Relaxed surfaces of Mg6PdO8 (Fm-3m)

Miller indices refer to the conventional cell with roughly a = 8.4 Å. A slab's termination, or an adsorbate's site, needn't be the most stable one. Unless it was free, the lattice is the bulk crystal's, which may come from another functional.

A (100) slab (18 Mg, 24 O and 3 Pd atoms), relaxed in r2SCAN with the first 15 atoms held:
45
Lattice="5.9607 0 0 0 5.9607 0 0 0 24.9613" pbc="T T F"
O 2.98 2.98 11.375
O 2.98 0 11.479
Mg 1.49 1.49 11.479
Mg 4.471 1.49 11.479
O 0 2.98 11.479
Mg 1.49 4.471 11.479
Mg 4.471 4.471 11.479
O 0 0 11.583
Pd 0 0 13.586
Mg 2.98 0 13.586
O 1.416 1.416 13.586
O 4.544 1.416 13.586
Mg 0 2.98 13.586
O 1.416 4.544 13.586
O 4.544 4.544 13.586
O 0 0 7.006
O 2.98 0 7.313
Mg 1.426 1.426 7.325
Mg 4.535 1.426 7.325
O 0 2.98 7.313
O 2.98 2.98 7.299
Mg 1.426 4.535 7.325
Mg 4.535 4.535 7.325
Mg 2.98 0 9.384
O 1.564 1.564 9.39
O 4.397 1.564 9.39
Mg 0 2.98 9.384
Pd 2.98 2.98 9.356
O 1.564 4.397 9.39
O 4.397 4.397 9.39
O 0 0 15.584
O 2.98 0 15.672
Mg 1.469 1.469 15.711
Mg 4.492 1.469 15.711
O 0 2.98 15.672
Mg 1.469 4.492 15.711
Mg 4.492 4.492 15.711
O 2.98 2.98 15.835
Mg 2.98 0 17.793
O 1.576 1.576 17.771
O 4.385 1.576 17.771
Mg 0 2.98 17.793
Pd 2.98 2.98 17.768
O 1.576 4.385 17.771
O 4.385 4.385 17.771

A (211) slab (36 Mg, 48 O and 6 Pd atoms), relaxed in r2SCAN:
90
Lattice="5.9607 0 0 0 14.6007 0 0 0 24.6442" pbc="T T F"
O 4.446 13.646 7.113
O 1.419 13.554 7.218
Mg 1.418 9.903 7.375
Mg 4.154 3.072 7.651
O 3.148 4.809 7.796
Pd 5.936 0.047 7.864
Mg 2.926 0.011 7.965
O 2.929 10.87 8.028
O 0.058 10.914 8.106
O 5.828 3.838 8.232
Mg 3.088 7.085 8.312
Mg 4.482 12.088 8.36
O 4.425 1.345 8.599
O 1.646 8.418 8.659
O 1.443 1.174 8.76
Mg 1.453 12.223 8.767
Mg 1.496 4.722 8.936
O 4.426 8.381 8.975
Mg 4.567 4.999 9.213
O 5.912 13.56 9.483
Mg 0.09 2.408 9.631
Pd 3.002 9.664 9.648
Mg 5.875 9.726 9.689
O 2.968 13.408 9.662
O 0.085 6.089 9.944
O 3.021 6.126 10.016
Mg 4.431 0.039 10.441
Mg 1.511 0.044 10.475
O 1.594 10.842 10.488
O 4.357 10.807 10.521
O 1.455 3.719 10.711
O 4.537 3.745 10.769
Mg 1.518 7.289 10.76
Mg 4.508 7.337 10.788
Mg 3.027 12.163 11.276
O 5.951 1.227 11.356
O 2.985 8.598 11.377
O 2.994 1.186 11.485
O 0.035 8.526 11.489
Pd 0.038 4.874 11.571
Mg 2.988 4.89 11.639
O 1.612 13.444 12.224
O 4.418 13.447 12.214
Mg 1.505 2.435 12.324
Mg 4.486 2.432 12.32
Mg 1.497 9.746 12.292
O 1.438 6.02 12.43
O 4.592 6.023 12.42
Mg 4.478 9.722 12.352
Mg 0.008 14.578 13.005
Pd 3.019 14.593 13.073
O 0.014 3.681 13.159
O 3.015 10.941 13.155
O 2.971 3.64 13.288
O 0.004 10.87 13.268
Mg 0.047 7.305 13.368
O 1.556 1.122 13.875
O 4.436 1.148 13.933
Mg 1.527 12.131 13.856
Mg 4.498 12.179 13.884
O 1.376 8.66 14.123
Mg 1.451 4.828 14.203
Mg 4.492 4.823 14.17
O 4.575 8.625 14.156
O 0.041 13.341 14.628
O 3.066 13.378 14.7
Mg 3.071 2.459 15.013
O 5.948 6.06 14.982
Mg 2.894 9.742 14.955
Pd 0.022 9.803 14.996
O 2.932 5.907 15.162
Mg 1.587 14.468 15.431
Mg 4.476 0.145 15.708
O 1.446 11.086 15.669
O 4.424 3.693 15.884
Mg 4.433 7.245 15.877
O 1.445 3.522 16.045
O 4.627 11.05 15.985
Mg 1.502 7.379 16.284
Mg 0.108 12.382 16.332
O 2.848 1.029 16.413
O 3.038 8.553 16.538
O 5.909 8.598 16.616
Mg 5.907 4.855 16.679
O 0.168 0.058 16.849
Pd 2.956 4.82 16.78
Mg 1.174 1.795 16.993
Mg 4.398 9.564 17.269
O 4.399 5.913 17.426
O 1.465 5.821 17.531

A (210) slab (36 Mg, 48 O and 6 Pd atoms), relaxed in r2SCAN with the first 30 atoms held:
90
Lattice="8.4297 0 0 -4.2148 9.4247 0 0 0 24.8269" pbc="T T F"
O 0 9.331 10.93
Mg 2.107 0 10.976
Mg 6.322 0 10.976
O 0 0.093 11.023
O -2.107 4.712 10.976
Mg 0 4.712 10.976
O 2.107 4.712 10.976
Mg 4.215 4.712 10.976
O 0 6.644 11.826
Pd 0 1.885 11.919
O 2.003 1.885 11.919
O 6.426 1.885 11.919
Mg -2.107 6.597 11.919
Mg 2.107 6.597 11.919
O 4.215 6.551 12.012
O 0 3.677 12.815
Mg 2.107 3.77 12.861
Mg 6.322 3.77 12.861
O 4.215 3.863 12.908
O -2.107 8.482 12.861
Mg 0 8.482 12.861
O 2.107 8.482 12.861
Mg 4.215 8.482 12.861
O 0 0.989 13.711
Mg 2.107 0.942 13.804
Mg 6.322 0.942 13.804
O -2.212 5.655 13.804
O 2.212 5.655 13.804
Pd 4.215 5.655 13.804
O 4.215 0.896 13.897
O 0 1.823 7.145
O 4.215 1.964 7.204
Mg 1.886 2.085 7.308
Mg 6.544 2.085 7.308
O -2.092 6.686 7.284
Mg 0 6.664 7.328
O 2.092 6.686 7.284
Mg 4.215 6.748 7.4
O 4.215 8.518 8.106
O 2.234 3.735 8.226
Pd 4.215 3.696 8.152
O 6.195 3.735 8.226
O 0 8.458 8.224
Mg -2.229 8.404 8.274
Mg 2.229 8.404 8.274
Mg 0 0.885 8.959
O 2.119 0.923 9.039
Mg 4.215 0.898 8.992
O 6.311 0.923 9.039
O 4.215 5.505 9.022
Mg -2.094 5.599 9.008
Mg 2.094 5.599 9.008
O 0 5.73 9.146
O 4.215 2.869 9.905
Pd 0 7.538 10.043
O 0 2.766 10.13
Mg 2.066 2.82 10.056
Mg 6.364 2.82 10.056
O -1.998 7.532 10.085
O 1.998 7.532 10.085
Mg 0 2.829 14.703
O 2.097 2.836 14.714
Mg 4.215 2.83 14.706
O 6.333 2.836 14.714
Mg -2.101 7.519 14.704
Mg 2.101 7.519 14.704
O 4.215 7.454 14.672
O 0 7.645 14.749
O 4.215 4.758 15.616
Pd 4.215 0 15.741
O 2.205 0.037 15.771
O 6.225 0.037 15.771
Mg 2.157 4.712 15.826
Mg 6.273 4.712 15.826
O 0 4.633 15.92
O 4.215 1.813 16.519
O -2.079 6.602 16.517
O 2.079 6.602 16.517
Mg 0 6.657 16.497
Mg 2.195 1.95 16.575
Mg 6.234 1.95 16.575
O 0 1.974 16.624
Mg 4.215 6.589 16.597
Mg -2.288 8.318 17.448
Mg 2.288 8.318 17.448
O 1.954 3.628 17.548
O 6.476 3.628 17.548
O 0 8.426 17.507
Pd 0 3.625 17.565
O 4.215 8.147 17.781

A (311) slab (30 Mg, 40 O and 5 Pd atoms), relaxed in r2SCAN with the first 26 atoms held:
75
Lattice="5.9607 0 0 -2.9803 9.8847 0 0 0 26.934" pbc="T T F"
Mg 1.49 0.449 11.514
Mg 4.471 0.449 11.514
Pd 0 5.392 11.514
Mg 2.98 5.392 11.514
O 0 1.797 12.149
O -1.416 6.673 12.118
O 1.416 6.673 12.118
O 2.98 1.753 12.243
Mg 1.49 3.145 12.784
Mg 4.471 3.145 12.784
Mg 0 8.087 12.784
O 0 4.537 13.326
O 2.98 4.493 13.42
O -1.416 9.502 13.451
O 1.416 9.502 13.451
Mg 0 0.899 14.055
Pd 2.98 0.899 14.055
Mg -1.49 5.841 14.055
Mg 1.49 5.841 14.055
O 1.564 2.18 14.659
O 4.397 2.18 14.659
O 0 7.189 14.691
O 2.98 7.144 14.785
Mg 2.98 3.594 15.326
Mg -1.49 8.537 15.326
Mg 1.49 8.537 15.326
O 0 1.216 7.15
Mg 1.403 2.437 7.84
Mg 4.557 2.437 7.84
Mg 2.98 7.553 7.877
O 2.98 3.678 7.97
O 0 3.709 8.436
O -1.487 8.61 8.354
O 1.487 8.61 8.354
Pd 0 0.099 8.858
Mg 1.509 4.869 9.042
Mg 4.452 4.869 9.042
Mg 0 9.786 9.018
O 2.98 6.263 9.399
O 1.501 1.333 9.513
O 4.459 1.333 9.513
O 0 6.258 9.642
Mg 0 2.689 10.317
Mg -1.461 7.668 10.258
Mg 1.461 7.668 10.258
O 2.98 9.041 10.675
O 1.444 4.112 10.905
O 4.517 4.112 10.905
O 0 8.977 10.875
O 2.98 0.025 15.826
O 0 0.021 15.886
O 1.547 4.995 15.96
O 4.414 4.995 15.96
Mg 1.495 1.298 16.621
Mg 4.466 1.298 16.621
Mg 0 6.285 16.605
Pd 2.98 6.27 16.573
O 2.98 2.669 17.15
O -1.562 7.554 17.163
O 1.562 7.554 17.163
O 0 2.651 17.378
Mg 1.497 4.001 17.946
Mg 4.463 4.001 17.946
Mg 2.98 8.99 18.182
O 2.98 5.328 18.35
O 1.411 0.533 18.484
O 4.55 0.533 18.484
O 0 5.544 18.521
Mg -1.59 6.645 19.045
Mg 1.59 6.645 19.045
Mg 2.98 1.655 19.111
Pd 0 1.834 19.145
O 1.498 2.928 19.646
O 4.463 2.928 19.646
O 2.98 7.745 19.703
